Relaxed surfaces of BaMg2O3 (P-3m1)

Miller indices refer to the conventional cell with roughly a = 3.2 Å, c = 8.3 Å. A slab's termination, or an adsorbate's site, needn't be the most stable one. Unless it was free, the lattice is the bulk crystal's, which may come from another functional.

A (10-10) slab (10 Ba, 20 Mg and 30 O atoms), relaxed in r2SCAN with the first 24 atoms held:
60
Lattice="6.5243 0 0 3.2621 8.2792 0 0 0 29.9255" pbc="T T F"
Mg 1.631 2.966 12.609
Mg 4.893 2.966 12.609
O 4.893 6.468 12.609
O 8.155 6.468 12.609
O 3.262 1.811 13.55
O 6.524 1.811 13.55
Mg 3.262 5.313 13.55
Mg 6.524 5.313 13.55
Ba 1.631 0 14.492
Ba 4.893 0 14.492
O 1.631 4.14 14.492
O 4.893 4.14 14.492
Mg 3.262 2.966 15.434
Mg 6.524 2.966 15.434
O 3.262 6.468 15.434
O 6.524 6.468 15.434
O 1.631 1.811 16.375
O 4.893 1.811 16.375
Mg 4.893 5.313 16.375
Mg 8.155 5.313 16.375
Ba 0 0 17.317
Ba 3.262 0 17.317
O 3.262 4.14 17.317
O 6.524 4.14 17.317
Ba 1.42 1.67 7.774
O 2.661 3.677 8.01
Ba 6.689 6.295 7.97
O 3.525 0.7 8.308
Mg 3.512 5.223 8.807
O 5.302 4.074 9.039
Mg 3.989 2.523 9.066
O 8.443 6.191 9.549
O 4.765 6.653 9.539
Mg 6.404 3.014 10.251
O 1.44 1.915 10.38
O 4.918 1.904 10.766
Ba 3.156 0.134 11.019
Mg 4.964 5.29 11.047
Ba 9.691 8.042 11.073
Mg 8.234 5.224 11.173
O 3.316 4.248 11.743
O 6.589 4.226 11.755
Mg 4.788 2.914 18.04
Mg 1.687 2.95 18.126
O 4.916 6.549 18.17
O 8.175 6.415 18.305
Mg 6.534 5.361 19.038
Mg 3.372 5.497 18.96
O 3.154 1.679 19.183
O 6.252 1.282 19.485
O 4.836 4.133 19.595
O 7.94 3.712 20
Mg 6.176 2.923 20.532
Mg 3.277 3.114 20.533
Ba 1.649 0.091 20.659
O 3.442 6.254 20.916
O 6.301 6.277 20.929
Ba 8.162 7.718 21.062
Mg 4.876 5.077 21.436
O 4.727 3.13 21.926

A (11-21) slab (14 Ba, 28 Mg and 42 O atoms), relaxed in r2SCAN with the first 34 atoms held:
84
Lattice="8.8987 0 0 -3.5876 10.7158 0 0 0 27.0022" pbc="T T F"
O -0.109 3.936 11.451
O -1.902 9.294 11.451
Mg 1.564 2.51 11.674
Mg -0.23 7.868 11.674
O 3.253 1.089 11.901
O 1.46 6.447 11.901
Mg 3.149 5.027 12.128
Mg 1.356 10.385 12.128
O 4.822 3.6 12.351
O 3.028 8.958 12.351
Ba 7.105 2.379 12.701
Ba 5.311 7.737 12.701
O 0.489 1.157 13.051
O -1.304 6.515 13.051
Mg 0.368 5.089 13.274
Mg -1.426 10.446 13.274
O 2.058 3.668 13.501
O 0.264 9.026 13.501
Mg 3.747 2.248 13.728
Mg 1.953 7.606 13.728
O 5.42 0.821 13.951
O 3.626 6.179 13.951
Ba 5.909 4.958 14.301
Ba 4.115 10.315 14.301
O -0.706 3.736 14.651
O -2.5 9.094 14.651
Mg 0.966 2.31 14.875
Mg -0.828 7.667 14.875
O 2.656 0.889 15.101
O 0.862 6.247 15.101
Mg 2.551 4.826 15.328
Mg 0.758 10.184 15.328
O 4.224 3.4 15.551
O 2.43 8.758 15.551
Ba 2.3 0.313 7.142
O -0.76 8.896 7.704
Ba 7.352 2.834 8.143
O 7.042 0.319 8.233
O 0.639 3.862 8.392
Ba 6.191 7.409 8.448
O 5.43 5.006 8.511
O 3.772 1.447 8.834
Mg 0.534 7.938 8.853
Mg 2.062 2.735 8.992
O 2.09 6.727 9.091
Mg 5.344 0.261 9.164
Mg 3.623 5.431 9.255
O 1.247 1.074 9.596
O -0.697 6.755 9.858
Mg 0.798 5.238 10.008
O 0.889 9.389 10.279
O 2.784 3.855 10.416
Ba 4.638 10.522 10.428
Mg -0.908 10.613 10.387
O 5.94 1.209 10.776
Mg 4.316 2.395 10.807
Ba 6.591 5.071 10.842
O 4.275 6.494 10.785
Mg 2.593 7.623 10.844
O -0.031 0.769 16.226
Mg -0.271 5.071 16.158
O -1.954 6.2 16.217
Ba 4.629 7.623 16.16
Mg -1.995 10.299 16.195
Mg 3.229 2.081 16.616
Ba 6.582 2.172 16.574
O -0.462 8.839 16.587
O 1.432 3.305 16.723
Mg 1.524 7.456 16.994
O 3.019 5.939 17.145
O 4.662 0.904 17.406
Mg -1.302 7.263 17.747
Mg 0.565 1.717 17.838
O 0.232 5.967 17.911
Mg 0.259 9.959 18.01
Mg 1.788 4.756 18.149
O 2.137 0.532 18.168
O 5.79 7.688 18.491
Ba 5.029 5.285 18.554
O 1.682 8.832 18.611
O 7.765 1.659 18.769
Ba 3.868 9.861 18.859
O 3.081 3.798 19.298
Ba 3.609 1.666 19.861

A (10-10) slab (5 Ba, 10 Mg and 15 O atoms), relaxed in r2SCAN with the first 10 atoms held:
30
Lattice="3.2621 0 0 0 8.2792 0 0 0 28.9838" pbc="T T F"
O 1.631 1.811 12.609
Mg 1.631 5.313 12.609
Mg 0 2.966 13.55
O 0 6.468 13.55
Ba 1.631 0 14.492
O 1.631 4.14 14.492
O 0 1.811 15.434
Mg 0 5.313 15.434
Mg 1.631 2.966 16.375
O 1.631 6.468 16.375
Ba 1.631 7.118 7.396
O 0 5.508 8.024
O 0 0.562 8.579
Mg 0 2.463 8.588
O 1.631 3.17 9.352
Mg 0 5.152 9.899
O 1.631 6.186 10.68
Ba 0 8.175 11.005
Mg 1.631 3.078 11.221
O 0 4.073 11.779
O 0 4.207 17.204
Mg 1.631 5.201 17.762
Ba 0 0.104 17.979
O 1.631 2.093 18.304
Mg 0 3.127 19.085
O 1.631 5.109 19.632
Mg 0 5.816 20.396
O 0 7.717 20.405
O 0 2.771 20.96
Ba 1.631 1.161 21.587

A (01-11) slab (10 Ba, 20 Mg and 30 O atoms), relaxed in r2SCAN with the first 22 atoms held:
60
Lattice="3.2621 0 0 0 17.4958 0 0 0 29.1686" pbc="T T F"
O 0 2.931 12.217
O 1.631 11.679 12.217
Mg 1.631 4.328 12.735
Mg 0 13.076 12.735
O 0 5.742 13.247
O 1.631 14.49 13.247
Mg 1.631 7.157 13.76
Mg 0 15.905 13.76
O 0 8.554 14.278
O 1.631 17.302 14.278
Ba 0 1.825 14.584
Ba 1.631 10.573 14.584
O 1.631 3.843 14.891
O 0 12.591 14.891
Mg 0 5.24 15.409
Mg 1.631 13.988 15.409
O 1.631 6.655 15.921
O 0 15.403 15.921
Mg 0 8.069 16.433
Mg 1.631 16.817 16.433
O 0 0.719 16.952
O 1.631 9.467 16.952
Ba 0 1.994 7.819
O 0 4.419 8.304
Ba 1.631 8.959 8.48
O 1.631 17.016 8.597
Mg 1.631 5.527 8.779
O 0 7.16 8.999
Mg 0 16.31 9.23
O 0 10.858 9.482
O 1.631 2.396 9.587
Mg 1.631 12.138 10.243
Mg 0 3.711 10.297
O 0 13.633 10.657
O 1.631 5.04 10.765
Mg 0 6.447 11.242
O 0 16.267 11.234
Mg 1.631 14.912 11.299
Ba 1.631 0.889 11.476
O 1.631 7.693 11.686
Ba 0 9.566 11.715
Ba 0 11.579 17.453
O 1.631 13.453 17.482
Ba 1.631 2.76 17.692
O 0 4.878 17.935
Mg 1.631 6.233 17.87
Mg 0 14.698 17.926
O 1.631 16.106 18.403
O 0 7.512 18.512
Mg 1.631 9.007 18.925
Mg 0 17.435 18.872
O 1.631 1.254 19.582
O 0 10.287 19.687
Mg 0 4.835 19.939
O 0 13.985 20.169
Mg 1.631 15.618 20.39
O 1.631 4.129 20.572
Ba 1.631 12.186 20.689
O 0 16.726 20.864
Ba 0 1.656 21.35

A (01-12) slab (5 Ba, 10 Mg and 15 O atoms), relaxed in r2SCAN with the first 6 atoms held:
30
Lattice="3.2621 0 0 0 10.0235 0 0 0 25.6204" pbc="T T F"
O 1.631 5.212 12.567
Mg 0 6.697 12.694
Ba 0 3.185 12.81
O 1.631 8.197 12.81
Mg 0 9.697 12.927
O 1.631 1.158 13.053
Ba 0 9.911 7.557
O 1.631 2.044 7.922
Mg 0 3.645 8.298
O 1.631 8.082 8.276
O 1.631 5.152 8.36
Mg 0 6.627 8.528
O 0 3.661 10.304
Ba 1.631 1.478 10.368
Mg 1.631 5.112 10.479
O 0 6.689 10.548
Mg 1.631 8.192 10.6
O 0 9.573 10.597
O 0 6.821 15.023
Mg 1.631 8.202 15.021
Mg 1.631 1.258 15.141
O 0 9.705 15.072
O 0 2.709 15.316
Ba 1.631 4.892 15.253
Mg 0 9.766 17.092
O 1.631 1.218 17.261
Mg 0 2.725 17.322
O 1.631 8.311 17.344
O 1.631 4.326 17.698
Ba 0 6.483 18.063
